Relaxed structures: Pbam Ru5Si3(110) on P4/mbm V3B2(201)

2 cells of Ru5Si3(110) on 2 of V3B2(201), with [001] along [10-2]; the film is strained by +3.1% and +2.8% in the plane and −2.7% along its normal. The learned potential PET-MAD placed the film on the substrate, for up to three pairs of terminations. DFT then relaxed up to 6 Å on each side of the interface, with the rest of the substrate held and the rest of the film rigid, and the same atoms of each slab alone.

The interface (48 B, 60 Ru, 36 Si and 72 V atoms), relaxed in r2SCAN+rVV10:
216
Lattice="0 8.2782 0 -11.3961 0 0 0 0 38.4" pbc="T T F"
B -9.219 2.188 6.808
B -3.521 2.188 6.808
B -10.723 6.328 6.809
B -5.025 6.328 6.809
V -10.308 0.287 7.011
V -4.61 0.287 7.011
V -9.633 4.426 7.011
V -3.935 4.426 7.011
V -11.353 2.614 7.161
V -5.655 2.614 7.161
V -8.592 6.752 7.162
V -2.894 6.752 7.162
B -7.906 3.068 7.514
B -2.208 3.068 7.514
B -6.34 7.209 7.515
B -0.642 7.209 7.515
V -7.587 0.863 7.558
V -1.889 0.863 7.558
V -6.66 5.003 7.559
V -0.962 5.003 7.559
B -10.776 4.132 8.815
B -5.077 4.132 8.815
B -9.167 8.27 8.815
B -3.469 8.27 8.815
V -9.558 2.246 9.011
V -3.86 2.246 9.011
V -10.386 6.385 9.011
V -4.688 6.385 9.011
V -5.7 0.453 9.223
V -0.002 0.453 9.223
V -8.544 4.592 9.224
V -2.846 4.592 9.224
V -6.722 2.784 9.535
V -1.024 2.784 9.535
V -7.523 6.923 9.534
V -1.825 6.923 9.534
B -7.913 0.875 9.721
B -2.215 0.875 9.721
B -6.333 5.014 9.721
B -0.635 5.014 9.721
B -10.769 1.96 10.861
B -5.071 1.96 10.861
B -9.173 6.099 10.862
B -3.475 6.099 10.862
V -9.562 0.047 11.035
V -3.864 0.047 11.035
V -10.381 4.186 11.035
V -4.683 4.186 11.035
V -8.544 2.399 11.323
V -2.846 2.399 11.323
V -5.7 6.537 11.323
V -0.002 6.537 11.323
V -6.715 0.606 11.609
V -1.017 0.606 11.609
V -7.53 4.745 11.609
V -1.832 4.745 11.609
B -6.33 2.83 11.772
B -0.632 2.83 11.772
B -7.915 6.969 11.772
B -2.217 6.969 11.772
B -9.177 3.923 12.918
B -3.485 3.919 12.935
B -10.77 8.06 12.915
B -5.064 8.06 12.931
V -10.388 2.009 13.084
V -4.686 2.01 13.102
V -9.559 6.149 13.087
V -3.861 6.147 13.098
V -8.548 0.216 13.376
V -2.857 0.213 13.394
V -5.693 4.352 13.395
V -0.002 4.353 13.383
V -7.526 2.566 13.668
V -1.842 2.56 13.683
V -6.707 6.7 13.672
V -1.023 6.698 13.671
B -0.648 0.648 13.83
B -6.33 0.653 13.838
B -7.904 4.789 13.834
B -2.219 4.787 13.842
B -3.491 1.741 15.021
B -9.186 1.75 14.963
B -10.765 5.88 14.983
B -5.057 5.878 15.004
V -9.554 3.976 15.13
V -10.408 8.107 15.122
V -3.856 3.966 15.181
V -4.687 8.103 15.167
V -0.013 2.155 15.443
V -8.547 6.302 15.443
V -5.687 2.157 15.489
V -2.855 6.286 15.486
V -7.541 0.384 15.712
V -1.863 0.364 15.739
V -1.015 4.509 15.725
V -6.689 4.518 15.752
B -7.91 2.612 15.893
B -2.221 2.6 15.943
B -6.327 6.748 15.907
B -0.649 6.734 15.901
B -10.76 3.692 16.975
B -9.2 7.86 16.956
V -9.567 1.805 17.125
B -5.028 3.701 17.117
B -3.509 7.788 17.099
V -3.856 1.764 17.233
V -4.699 5.921 17.203
V -10.398 5.964 17.175
V -8.546 4.13 17.494
V -5.735 8.236 17.543
V -0.042 8.271 17.46
V -2.812 4.105 17.591
V -7.555 6.483 17.724
V -6.713 2.337 17.757
V -0.997 2.31 17.824
V -1.787 6.448 17.838
B -2.281 0.408 17.95
B -7.964 0.464 17.889
B -0.585 4.587 17.887
B -6.28 4.585 17.983
Ru -9.706 8.039 19.041
Ru -10.34 3.853 19.08
Ru -3.957 7.75 19.3
Ru -4.593 3.836 19.42
Si -8.633 1.968 19.618
Si -5.807 6.084 19.629
Ru -6.918 0.044 19.735
Ru -1.226 0.074 19.703
Si -5.082 1.548 19.656
Ru -7.411 4.1 19.704
Ru -1.596 4.064 19.692
Si -8.945 5.919 19.832
Ru -11.252 6.101 20.344
Ru -10.991 1.905 20.533
Si -2.382 6.175 20.575
Si -2.341 2.054 20.791
Ru -9.336 4.145 21.51
Ru -9.215 8.153 21.509
Ru -7.306 6.173 21.632
Si -5.92 4.051 21.704
Ru -7.515 2.023 21.779
Si -0.298 4.061 21.834
Ru -4.502 6.098 21.767
Si -5.799 8.219 21.839
Si -0.205 8.143 21.926
Ru -4.573 2.051 21.961
Ru -2.67 8.235 21.961
Ru -2.741 4.074 22.065
Si -9.744 1.99 22.779
Si -9.672 6.14 22.794
Ru -0.847 1.985 22.988
Ru -0.867 6.126 22.992
Ru -7.566 4.114 23.486
Ru -7.526 8.182 23.512
Ru -4.666 8.18 23.95
Si -6.239 2.021 24.015
Ru -10.435 4.059 24.023
Ru -4.748 4.121 23.962
Si -6.25 6.138 24.006
Si -3.211 6.136 24.006
Ru -10.394 8.204 24.025
Si -3.201 2.012 24.06
Ru -1.88 4.078 24.506
Ru -1.88 8.217 24.506
Ru -8.597 1.998 24.979
Ru -8.597 6.137 24.979
Si -11.267 1.976 25.213
Si -11.267 6.115 25.213
Ru -6.772 4.1 25.915
Ru -6.772 8.239 25.915
Ru -4.869 2.001 26.002
Ru -4.869 6.141 26.002
Si -9.164 4.062 26.231
Si -3.47 4.064 26.228
Si -9.164 8.202 26.231
Si -3.47 8.204 26.228
Ru -2.071 1.986 26.457
Ru -0.163 4.03 26.543
Ru -2.071 6.125 26.457
Ru -0.163 8.169 26.543
Si -7.191 2.018 27.12
Si -7.191 6.157 27.12
Ru -9.751 1.985 27.482
Ru -9.751 6.125 27.482
Ru -5.044 4.065 27.924
Ru -5.044 8.204 27.924
Si -3.668 1.99 28.403
Si -3.668 6.129 28.403
Si -0.699 1.989 28.484
Ru -7.934 4.062 28.45
Ru -2.224 4.057 28.497
Si -0.699 6.128 28.484
Ru -7.934 8.201 28.45
Ru -2.224 8.196 28.497
Ru -10.77 4.06 28.993
Ru -10.77 8.199 28.993
Ru -6.031 1.994 29.231
Ru -6.031 6.133 29.231
Si -8.715 1.996 29.696
Si -8.715 6.135 29.696
Ru -4.258 4.063 30.401
Ru -4.258 8.202 30.401
Ru -2.394 1.991 30.454
Si -6.678 4.066 30.526
Ru -2.394 6.13 30.454
Si -6.678 8.205 30.526
Ru -10.98 1.992 30.72
Si -1.047 4.061 30.724
Ru -10.98 6.131 30.72
Si -1.047 8.2 30.724
Ru -9.057 4.067 30.967
Ru -9.057 8.206 30.967
Si -4.8 1.994 31.409
Si -4.8 6.133 31.409
Ru -7.234 1.994 31.657
Ru -7.234 6.133 31.657

The strained slab of Pbam Ru5Si3(110) alone (60 Ru and 36 Si atoms), relaxed in r2SCAN+rVV10:
96
Lattice="0 8.2782 0 -11.3961 0 0 0 0 25.6" pbc="T T F"
Ru -10.207 4.048 6.583
Ru -10.207 8.186 6.583
Si -8.798 1.978 6.958
Ru -7.238 4.046 7.044
Si -8.796 6.117 6.955
Ru -7.238 8.186 7.044
Si -5.78 1.978 7.133
Ru -1.365 4.048 7.142
Si -5.778 6.117 7.132
Ru -1.365 8.185 7.142
Ru -4.378 4.044 7.354
Ru -4.378 8.193 7.354
Ru -11.127 1.978 7.863
Ru -11.125 6.117 7.863
Si -2.449 1.976 8.064
Si -2.441 6.115 8.07
Ru -9.295 4.046 8.836
Ru -9.295 8.186 8.836
Ru -7.463 1.976 9.013
Ru -7.462 6.116 9.011
Si -5.976 4.047 9.145
Si -5.976 8.185 9.145
Si -0.346 4.05 9.269
Ru -4.632 6.116 9.346
Si -0.346 8.189 9.269
Ru -4.636 1.977 9.351
Ru -2.771 4.042 9.461
Ru -2.771 8.186 9.461
Si -9.734 6.115 10.15
Si -9.735 1.976 10.151
Ru -0.898 1.981 10.396
Ru -0.899 6.12 10.394
Ru -7.6 4.047 10.892
Ru -7.6 8.185 10.892
Si -6.26 1.978 11.386
Si -3.243 1.983 11.417
Ru -10.428 4.05 11.377
Ru -4.742 4.048 11.369
Si -6.259 6.117 11.386
Si -3.243 6.122 11.418
Ru -10.428 8.187 11.377
Ru -4.742 8.184 11.369
Ru -1.907 4.058 11.906
Ru -1.907 8.197 11.906
Ru -8.624 1.978 12.379
Ru -8.624 6.117 12.379
Si -11.294 1.956 12.614
Si -11.294 6.095 12.614
Ru -6.8 4.079 13.315
Ru -6.8 8.219 13.315
Ru -4.897 1.981 13.403
Ru -4.897 6.12 13.403
Si -9.192 4.042 13.631
Si -3.497 4.044 13.628
Si -9.192 8.181 13.631
Si -3.497 8.183 13.628
Ru -2.099 1.966 13.857
Ru -0.19 4.01 13.944
Ru -2.099 6.105 13.857
Ru -0.19 8.149 13.944
Si -7.219 1.997 14.521
Si -7.219 6.137 14.521
Ru -9.778 1.965 14.883
Ru -9.778 6.104 14.883
Ru -5.072 4.045 15.325
Ru -5.072 8.184 15.325
Si -3.696 1.969 15.804
Si -3.696 6.109 15.804
Si -0.726 1.969 15.885
Ru -7.961 4.042 15.851
Ru -2.252 4.036 15.897
Si -0.726 6.108 15.885
Ru -7.961 8.181 15.851
Ru -2.252 8.175 15.897
Ru -10.797 4.04 16.394
Ru -10.797 8.179 16.394
Ru -6.059 1.974 16.632
Ru -6.059 6.113 16.632
Si -8.743 1.976 17.096
Si -8.743 6.115 17.096
Ru -4.285 4.043 17.802
Ru -4.285 8.182 17.802
Ru -2.422 1.97 17.855
Si -6.705 4.046 17.926
Ru -2.422 6.109 17.855
Si -6.705 8.185 17.926
Ru -11.008 1.971 18.12
Si -1.075 4.041 18.125
Ru -11.008 6.111 18.12
Si -1.075 8.18 18.125
Ru -9.085 4.047 18.368
Ru -9.085 8.186 18.368
Si -4.827 1.974 18.809
Si -4.827 6.113 18.809
Ru -7.262 1.974 19.057
Ru -7.262 6.113 19.057

The interface (48 B, 60 Ru, 36 Si and 72 V atoms), relaxed in r2SCAN+rVV10:
216
Lattice="0 8.2782 0 -11.3961 0 0 0 0 38.4" pbc="T T F"
B -9.219 2.188 6.813
B -3.521 2.188 6.813
B -10.723 6.328 6.814
B -5.025 6.328 6.814
V -10.308 0.287 7.017
V -4.61 0.287 7.017
V -9.633 4.426 7.016
V -3.935 4.426 7.016
V -11.353 2.614 7.166
V -5.655 2.614 7.166
V -8.592 6.752 7.167
V -2.894 6.752 7.167
B -7.906 3.068 7.52
B -2.208 3.068 7.52
B -6.34 7.209 7.521
B -0.642 7.209 7.521
V -7.587 0.863 7.563
V -1.889 0.863 7.563
V -6.66 5.003 7.564
V -0.962 5.003 7.564
B -10.776 4.132 8.82
B -5.077 4.132 8.82
B -9.167 8.27 8.82
B -3.469 8.27 8.82
V -9.558 2.246 9.016
V -3.86 2.246 9.016
V -10.386 6.385 9.016
V -4.688 6.385 9.016
V -5.7 0.453 9.229
V -0.002 0.453 9.229
V -8.544 4.592 9.229
V -2.846 4.592 9.229
V -6.722 2.784 9.54
V -1.024 2.784 9.54
V -7.523 6.923 9.54
V -1.825 6.923 9.54
B -7.913 0.875 9.726
B -2.215 0.875 9.726
B -6.333 5.014 9.727
B -0.635 5.014 9.727
B -10.769 1.96 10.867
B -5.071 1.96 10.867
B -9.173 6.099 10.867
B -3.475 6.099 10.867
V -9.562 0.047 11.04
V -3.864 0.047 11.04
V -10.381 4.186 11.04
V -4.683 4.186 11.04
V -8.544 2.399 11.329
V -2.846 2.399 11.329
V -5.7 6.537 11.328
V -0.002 6.537 11.328
V -6.715 0.606 11.614
V -1.017 0.606 11.614
V -7.53 4.745 11.614
V -1.832 4.745 11.614
B -6.33 2.83 11.777
B -0.632 2.83 11.777
B -7.915 6.969 11.777
B -2.217 6.969 11.777
B -9.182 3.92 12.922
B -3.479 3.924 12.941
B -10.766 8.062 12.931
B -5.055 8.064 12.936
V -10.392 2.009 13.089
V -4.679 2.011 13.11
V -9.559 6.148 13.09
V -3.853 6.151 13.104
V -8.547 0.212 13.373
V -2.844 0.217 13.41
V -5.687 4.351 13.388
V -0.009 4.356 13.387
V -7.525 2.563 13.669
V -1.835 2.563 13.697
V -6.7 6.698 13.659
V -1.019 6.713 13.682
B -6.325 0.65 13.842
B -7.905 4.782 13.834
B -0.642 0.648 13.858
B -2.216 4.792 13.859
B -9.181 1.738 14.934
B -3.485 1.743 15.038
B -10.775 5.888 14.966
B -5.039 5.88 14.997
V -9.573 3.972 15.137
V -3.865 3.963 15.178
V -10.387 8.095 15.156
V -4.672 8.113 15.173
V -0.014 2.172 15.448
V -8.543 6.303 15.407
V -5.706 2.156 15.484
V -2.848 6.323 15.481
V -7.546 0.373 15.715
V -6.691 4.509 15.743
V -1.823 0.4 15.825
V -1.032 4.539 15.75
B -7.918 2.622 15.881
B -2.227 2.619 15.949
B -6.292 6.764 15.859
B -0.636 6.781 15.917
B -10.776 3.715 17.035
V -9.571 1.783 17.062
B -5.056 3.683 17.088
V -10.443 5.882 17.146
B -9.204 7.742 17.057
B -3.488 7.85 17.128
V -4.666 5.926 17.217
V -3.879 1.786 17.29
V -8.579 4.152 17.52
V -2.832 4.09 17.61
V -7.443 6.441 17.608
V -5.737 8.26 17.564
V -1.814 6.5 17.747
V -11.314 8.262 17.726
V -6.811 2.351 17.777
V -0.996 2.376 17.753
B -8.01 0.399 17.89
B -6.317 4.562 17.943
B -0.632 4.537 18.054
B -2.195 0.437 18.15
Ru -9.206 6.485 19.171
Ru -9.118 1.993 19.277
Ru -4.721 3.877 19.34
Ru -3.897 7.864 19.361
Si -0.076 6.013 19.508
Si -5.69 6.164 19.512
Si -5.225 1.573 19.609
Ru -2.591 2.095 19.621
Ru -7.134 0.053 19.718
Ru -7.453 4.209 19.705
Ru -2.629 5.376 19.721
Si -0.084 1.607 19.978
Ru -1.321 7.92 20.161
Ru -0.57 3.909 20.51
Si -9.624 4.224 20.509
Si -9.473 0.018 20.681
Ru -7.192 2.103 21.182
Ru -7.316 6.246 21.229
Ru -4.462 6.014 21.627
Ru -10.306 6.269 21.723
Ru -4.385 1.958 21.777
Si -2.91 3.933 21.823
Ru -10.107 2.086 21.861
Si -6.046 4.117 21.903
Si -3.019 8.085 21.887
Si -6.073 8.203 22.044
Ru -1.573 1.785 22.112
Ru -1.654 6.035 22.17
Ru -8.379 4.143 22.652
Ru -8.357 8.259 22.751
Si -11.141 4.072 22.913
Si -11.202 8.227 22.876
Ru -6.509 1.998 23.647
Ru -6.525 6.126 23.657
Ru -4.574 4.029 23.751
Ru -4.561 8.172 23.778
Si -8.9 2.003 24.043
Si -3.132 1.96 23.998
Si -8.93 6.137 23.975
Si -3.189 6.09 23.975
Ru -1.828 4.028 24.199
Ru -1.828 8.167 24.199
Ru -11.316 1.933 24.286
Ru -11.316 6.072 24.286
Si -6.821 4.056 24.989
Si -6.821 8.195 24.989
Ru -9.487 4.03 25.221
Ru -9.487 8.169 25.221
Ru -4.812 1.949 25.697
Ru -4.812 6.089 25.697
Ru -7.652 1.969 26.218
Ru -1.952 1.965 26.217
Si -3.469 4.027 26.213
Si -0.437 4.041 26.21
Ru -7.652 6.109 26.218
Ru -1.952 6.104 26.217
Si -3.469 8.166 26.213
Si -0.437 8.18 26.21
Ru -10.495 1.981 26.735
Ru -10.495 6.12 26.735
Ru -5.817 4.033 27.181
Ru -5.817 8.172 27.181
Si -8.467 4.041 27.42
Si -8.467 8.18 27.42
Ru -3.963 1.967 28.135
Ru -3.963 6.107 28.135
Ru -2.037 4.035 28.2
Ru -2.037 8.174 28.2
Si -6.404 1.967 28.405
Si -6.404 6.106 28.405
Si -0.728 1.968 28.465
Si -0.728 6.107 28.465
Ru -10.664 4.04 28.635
Ru -10.664 8.179 28.635
Ru -8.799 1.973 28.779
Ru -8.799 6.112 28.779
Si -4.403 4.038 29.278
Si -4.403 8.177 29.278
Ru -7.065 4.037 29.637
Ru -7.065 8.177 29.637
Ru -2.414 1.969 30.273
Ru -2.414 6.108 30.273
Si -0.933 4.041 30.526
Si -0.933 8.18 30.526
Ru -10.878 1.972 30.572
Ru -5.249 1.971 30.573
Si -9.294 4.042 30.648
Ru -10.878 6.111 30.572
Ru -5.249 6.11 30.573
Si -9.294 8.181 30.648
Ru -7.934 1.969 31.214
Ru -7.934 6.109 31.214
Ru -3.414 4.036 31.315
Ru -3.414 8.175 31.315
Si -5.859 4.039 31.66
Si -5.859 8.178 31.66

The strained slab of Pbam Ru5Si3(110) alone (60 Ru and 36 Si atoms), relaxed in r2SCAN+rVV10:
96
Lattice="0 8.2782 0 -11.3961 0 0 0 0 25.6" pbc="T T F"
Ru -9.478 1.97 6.683
Ru -6.924 4.05 6.651
Ru -9.478 6.109 6.683
Ru -6.926 8.189 6.652
Si -5.589 1.978 6.752
Si -5.589 6.118 6.752
Ru -2.898 1.977 7.022
Si -0.5 1.983 6.973
Ru -2.898 6.115 7.022
Si -0.5 6.121 6.973
Ru -4.163 4.046 7.134
Ru -4.163 8.185 7.134
Si -9.003 4.042 7.781
Si -9.005 8.181 7.781
Ru -0.013 4.052 7.852
Ru -0.016 8.191 7.851
Ru -7.361 1.977 8.464
Ru -7.361 6.115 8.464
Si -6.023 4.046 8.986
Si -6.022 8.185 8.985
Ru -4.49 1.975 9.087
Si -2.813 4.046 9.112
Ru -4.49 6.115 9.087
Si -2.813 8.185 9.112
Ru -9.999 1.992 9.191
Ru -9.999 6.135 9.191
Ru -1.558 1.977 9.349
Ru -1.558 6.116 9.349
Ru -8.257 4.051 10.079
Ru -8.255 8.191 10.079
Si -11.003 4.037 10.228
Si -11.005 8.176 10.227
Ru -6.482 1.993 10.943
Ru -6.482 6.131 10.943
Ru -4.583 4.046 10.993
Ru -4.583 8.185 10.993
Si -3.152 1.973 11.249
Si -3.152 6.113 11.249
Si -8.884 1.977 11.325
Si -8.884 6.116 11.325
Ru -1.818 4.042 11.477
Ru -1.818 8.181 11.477
Ru -11.306 1.948 11.563
Ru -11.306 6.087 11.563
Si -6.811 4.07 12.267
Si -6.811 8.209 12.267
Ru -9.477 4.045 12.498
Ru -9.477 8.184 12.498
Ru -4.802 1.964 12.975
Ru -4.802 6.103 12.975
Ru -7.643 1.984 13.495
Ru -1.943 1.979 13.495
Si -3.459 4.041 13.49
Si -0.427 4.055 13.488
Ru -7.643 6.123 13.495
Ru -1.943 6.118 13.495
Si -3.459 8.18 13.49
Si -0.427 8.194 13.488
Ru -10.485 1.996 14.013
Ru -10.485 6.135 14.013
Ru -5.807 4.047 14.459
Ru -5.807 8.186 14.459
Si -8.457 4.055 14.697
Si -8.457 8.194 14.697
Ru -3.953 1.982 15.412
Ru -3.953 6.121 15.412
Ru -2.027 4.049 15.478
Ru -2.027 8.188 15.478
Si -6.394 1.981 15.682
Si -0.718 1.982 15.742
Si -6.394 6.12 15.682
Si -0.718 6.122 15.742
Ru -10.655 4.054 15.913
Ru -10.655 8.193 15.913
Ru -8.79 1.987 16.057
Ru -8.79 6.126 16.057
Si -4.393 4.052 16.556
Si -4.393 8.191 16.556
Ru -7.055 4.052 16.914
Ru -7.055 8.191 16.914
Ru -2.404 1.983 17.55
Ru -2.404 6.122 17.55
Ru -10.868 1.986 17.85
Si -0.924 4.055 17.803
Ru -10.868 6.125 17.85
Si -0.924 8.194 17.803
Ru -5.239 1.985 17.851
Si -9.285 4.056 17.925
Ru -5.239 6.124 17.851
Si -9.285 8.195 17.925
Ru -7.924 1.984 18.491
Ru -7.924 6.123 18.491
Ru -3.404 4.05 18.593
Ru -3.404 8.189 18.593
Si -5.849 4.053 18.937
Si -5.849 8.192 18.937

The interface (48 B, 60 Ru, 36 Si and 72 V atoms), relaxed in r2SCAN+rVV10:
216
Lattice="0 8.2782 0 -11.3961 0 0 0 0 38.4" pbc="T T F"
B -9.219 2.188 6.97
B -3.521 2.188 6.97
B -10.723 6.328 6.971
B -5.025 6.328 6.971
V -10.308 0.287 7.174
V -4.61 0.287 7.174
V -9.633 4.426 7.173
V -3.935 4.426 7.173
V -11.353 2.614 7.323
V -5.655 2.614 7.323
V -8.592 6.752 7.324
V -2.894 6.752 7.324
V -7.587 0.863 7.72
V -1.889 0.863 7.72
B -7.906 3.068 7.677
B -2.208 3.068 7.677
V -6.66 5.003 7.721
V -0.962 5.003 7.721
B -6.34 7.209 7.678
B -0.642 7.209 7.678
B -10.776 4.132 8.977
B -5.077 4.132 8.977
B -9.167 8.27 8.977
B -3.469 8.27 8.977
V -9.558 2.246 9.173
V -3.86 2.246 9.173
V -10.386 6.385 9.173
V -4.688 6.385 9.173
V -5.7 0.453 9.386
V -0.002 0.453 9.386
V -8.544 4.592 9.386
V -2.846 4.592 9.386
V -6.722 2.784 9.697
V -1.024 2.784 9.697
V -7.523 6.923 9.696
V -1.825 6.923 9.696
B -7.913 0.875 9.883
B -2.215 0.875 9.883
B -6.333 5.014 9.884
B -0.635 5.014 9.884
B -10.769 1.96 11.024
B -5.071 1.96 11.024
B -9.173 6.099 11.024
B -3.475 6.099 11.024
V -9.562 0.047 11.197
V -3.864 0.047 11.197
V -10.381 4.186 11.197
V -4.683 4.186 11.197
V -8.544 2.399 11.485
V -2.846 2.399 11.485
V -5.7 6.537 11.485
V -0.002 6.537 11.485
V -6.715 0.606 11.771
V -1.017 0.606 11.771
V -7.53 4.745 11.771
V -1.832 4.745 11.771
B -6.33 2.83 11.934
B -0.632 2.83 11.934
B -7.915 6.969 11.934
B -2.217 6.969 11.934
B -9.185 3.923 13.09
B -3.481 3.922 13.089
B -10.762 8.061 13.096
B -5.065 8.064 13.083
V -3.856 6.151 13.243
V -10.389 2.011 13.255
V -4.685 2.012 13.258
V -9.565 6.15 13.256
V -8.549 0.215 13.547
V -5.698 4.353 13.541
V -0.003 4.356 13.549
V -2.846 0.219 13.553
V -7.533 2.57 13.838
V -1.833 2.562 13.844
V -6.715 6.705 13.811
V -1.016 6.71 13.843
B -6.337 0.657 14.001
B -0.637 0.65 14.008
B -7.916 4.789 14.001
B -2.214 4.789 14.003
B -9.188 1.749 15.125
B -5.055 5.881 15.11
B -3.484 1.744 15.167
B -10.779 5.883 15.158
V -9.582 3.974 15.324
V -3.856 3.965 15.312
V -10.395 8.101 15.336
V -4.679 8.118 15.299
V -5.707 2.167 15.635
V -0.014 2.163 15.623
V -8.561 6.306 15.599
V -2.833 6.309 15.62
V -7.561 0.394 15.903
V -1.821 0.383 15.928
V -6.71 4.521 15.9
V -1.027 4.519 15.896
B -6.315 6.76 15.996
B -7.929 2.636 16.077
B -2.218 2.618 16.088
B -0.637 6.77 16.1
B -10.781 3.691 17.21
B -5.058 3.7 17.198
B -3.474 7.836 17.171
V -9.563 1.779 17.278
V -4.662 5.914 17.259
B -9.22 7.793 17.258
V -3.849 1.798 17.361
V -10.443 5.888 17.355
V -5.762 8.268 17.636
V -2.823 4.112 17.746
V -8.575 4.172 17.818
V -7.498 6.458 17.768
V -11.356 8.236 17.907
V -1.029 2.344 17.959
V -6.823 2.383 17.962
V -1.794 6.455 17.974
B -2.191 0.424 18.137
B -0.635 4.529 18.111
B -6.306 4.566 18.11
B -8.031 0.4 18.207
Si -5.778 6.279 19.339
Ru -3.863 7.838 19.266
Ru -4.594 3.852 19.383
Ru -9.223 6.581 19.38
Si -5.194 1.461 19.513
Ru -9.088 2.22 19.469
Si -0.145 6.348 20.029
Ru -7.18 0.266 20.138
Ru -1.354 0.253 20.146
Ru -1.524 4.231 20.052
Ru -7.292 4.472 20.126
Si -2.917 2.131 20.182
Si -3.164 5.932 20.339
Si -0.004 2.265 20.391
Ru -10.07 4.39 20.515
Ru -10.068 0.211 20.675
Si -7.87 2.311 21.547
Ru -5.423 2.406 21.531
Si -7.939 6.473 21.499
Ru -5.366 6.536 21.484
Ru -3.531 0.293 21.998
Ru -3.615 4.36 22.095
Ru -1.565 6.424 22.117
Ru -1.627 2.322 22.227
Si -0.209 4.388 22.4
Si -0.232 0.24 22.464
Si -5.982 0.277 22.581
Ru -10.234 2.34 22.601
Si -6.029 4.484 22.586
Ru -10.223 6.443 22.615
Ru -8.394 0.253 22.727
Ru -8.421 4.385 22.698
Si -3.66 6.456 23.432
Si -3.854 2.25 23.473
Ru -6.688 2.315 23.837
Ru -6.693 6.47 23.818
Ru -1.902 0.191 24.111
Ru -1.88 4.387 24.116
Ru -10.453 0.227 24.69
Ru -4.757 0.231 24.691
Si -8.938 2.303 24.683
Si -0.574 2.289 24.686
Ru -10.453 4.366 24.69
Ru -4.757 4.37 24.691
Si -8.938 6.442 24.683
Si -0.574 6.428 24.686
Ru -7.6 0.243 25.208
Ru -7.6 4.382 25.208
Ru -2.92 2.302 25.681
Ru -2.92 6.441 25.681
Si -5.591 2.28 25.916
Si -5.591 6.419 25.916
Ru -1.096 0.264 26.618
Ru -1.096 4.403 26.618
Ru -10.589 2.305 26.705
Ru -10.589 6.444 26.705
Si -3.512 0.23 26.849
Si -3.512 4.369 26.849
Si -9.256 0.236 26.929
Si -9.256 4.375 26.929
Ru -7.798 2.302 27.137
Ru -7.798 6.441 27.137
Ru -5.905 0.222 27.226
Ru -5.905 4.361 27.226
Si -1.39 2.318 27.945
Si -1.39 6.457 27.945
Ru -4.161 2.297 28.104
Ru -4.161 6.436 28.104
Ru -10.859 0.234 28.781
Ru -10.859 4.373 28.781
Ru -2.389 0.23 28.98
Si -9.59 2.304 29.031
Ru -2.389 4.369 28.98
Si -9.59 6.443 29.031
Ru -7.934 0.229 29.084
Ru -7.934 4.368 29.084
Si -6.419 2.298 29.174
Si -6.419 6.437 29.174
Ru -5.06 0.229 29.681
Ru -5.06 4.368 29.681
Ru -0.883 2.303 30.302
Ru -0.883 6.442 30.302
Si -3.362 2.314 30.383
Si -3.362 6.454 30.383
Ru -8.305 2.298 31.025
Ru -8.305 6.437 31.025
Ru -9.624 0.228 31.113
Ru -9.624 4.367 31.113
Si -0.622 0.234 31.239
Si -0.622 4.373 31.239
Si -6.816 0.229 31.381
Si -6.816 4.369 31.381
Ru -2.997 0.248 31.518
Ru -5.517 2.298 31.477
Ru -2.997 4.387 31.518
Ru -5.517 6.437 31.477

The strained slab of Pbam Ru5Si3(110) alone (60 Ru and 36 Si atoms), relaxed in r2SCAN+rVV10:
96
Lattice="0 8.2782 0 -11.3961 0 0 0 0 25.6" pbc="T T F"
Si -6.429 6.478 6.647
Si -6.732 2.339 6.655
Ru -9.067 2.338 6.876
Ru -8.892 6.477 6.889
Ru -4.567 0.005 7.12
Ru -4.568 4.673 7.119
Ru -1.588 0.322 7.728
Si -3.106 2.336 7.731
Si -0.077 2.338 7.728
Ru -1.589 4.351 7.728
Si -3.078 6.478 7.652
Si -0.048 6.476 7.731
Ru -7.232 0.254 7.763
Ru -7.232 4.424 7.763
Ru -10.141 0.252 8.053
Ru -10.141 4.423 8.054
Ru -5.335 2.339 8.535
Ru -5.475 6.479 8.823
Si -8.102 2.339 8.97
Si -8.091 6.478 9.028
Ru -3.642 0.264 9.523
Ru -3.643 4.414 9.523
Ru -1.79 2.338 9.748
Ru -1.774 6.476 9.66
Si -6.047 0.324 9.913
Si -0.349 0.267 9.871
Si -6.048 4.358 9.914
Si -0.348 4.408 9.871
Ru -10.417 2.338 10.087
Ru -10.414 6.477 10.092
Ru -8.5 0.284 10.179
Ru -8.5 4.394 10.179
Si -4.025 2.337 10.895
Si -3.957 6.477 10.915
Ru -6.607 2.342 11.094
Ru -6.666 6.484 11.191
Ru -1.967 0.243 11.602
Ru -1.967 4.424 11.603
Ru -10.498 0.265 12.12
Ru -4.802 0.269 12.121
Si -8.983 2.341 12.114
Si -0.619 2.327 12.116
Ru -10.498 4.404 12.12
Ru -4.802 4.408 12.121
Si -8.983 6.48 12.114
Si -0.619 6.466 12.116
Ru -7.645 0.281 12.639
Ru -7.645 4.42 12.639
Ru -2.966 2.34 13.112
Ru -2.966 6.479 13.112
Si -5.636 2.318 13.346
Si -5.636 6.457 13.346
Ru -1.141 0.302 14.048
Ru -1.141 4.442 14.048
Ru -10.634 2.343 14.135
Ru -10.634 6.482 14.135
Si -3.557 0.268 14.279
Si -3.557 4.407 14.279
Si -9.301 0.274 14.359
Si -9.301 4.413 14.359
Ru -7.843 2.34 14.567
Ru -7.843 6.479 14.567
Ru -5.95 0.261 14.656
Ru -5.95 4.4 14.656
Si -1.435 2.356 15.375
Si -1.435 6.495 15.375
Ru -4.207 2.335 15.534
Ru -4.207 6.474 15.534
Ru -10.904 0.272 16.212
Ru -10.904 4.412 16.212
Ru -2.434 0.268 16.41
Ru -2.434 4.407 16.41
Ru -7.979 0.267 16.514
Si -9.635 2.342 16.461
Ru -7.979 4.406 16.514
Si -9.635 6.481 16.461
Si -6.464 2.336 16.605
Si -6.464 6.475 16.605
Ru -5.105 0.267 17.112
Ru -5.105 4.407 17.112
Ru -0.928 2.341 17.733
Ru -0.928 6.48 17.733
Si -3.407 2.353 17.813
Si -3.407 6.492 17.813
Ru -9.669 0.266 18.543
Ru -8.35 2.336 18.455
Ru -9.669 4.405 18.543
Ru -8.35 6.475 18.455
Si -0.667 0.272 18.669
Si -0.667 4.411 18.669
Si -6.861 0.268 18.812
Si -6.861 4.407 18.812
Ru -3.042 0.286 18.949
Ru -5.562 2.336 18.908
Ru -3.042 4.425 18.949
Ru -5.562 6.475 18.908
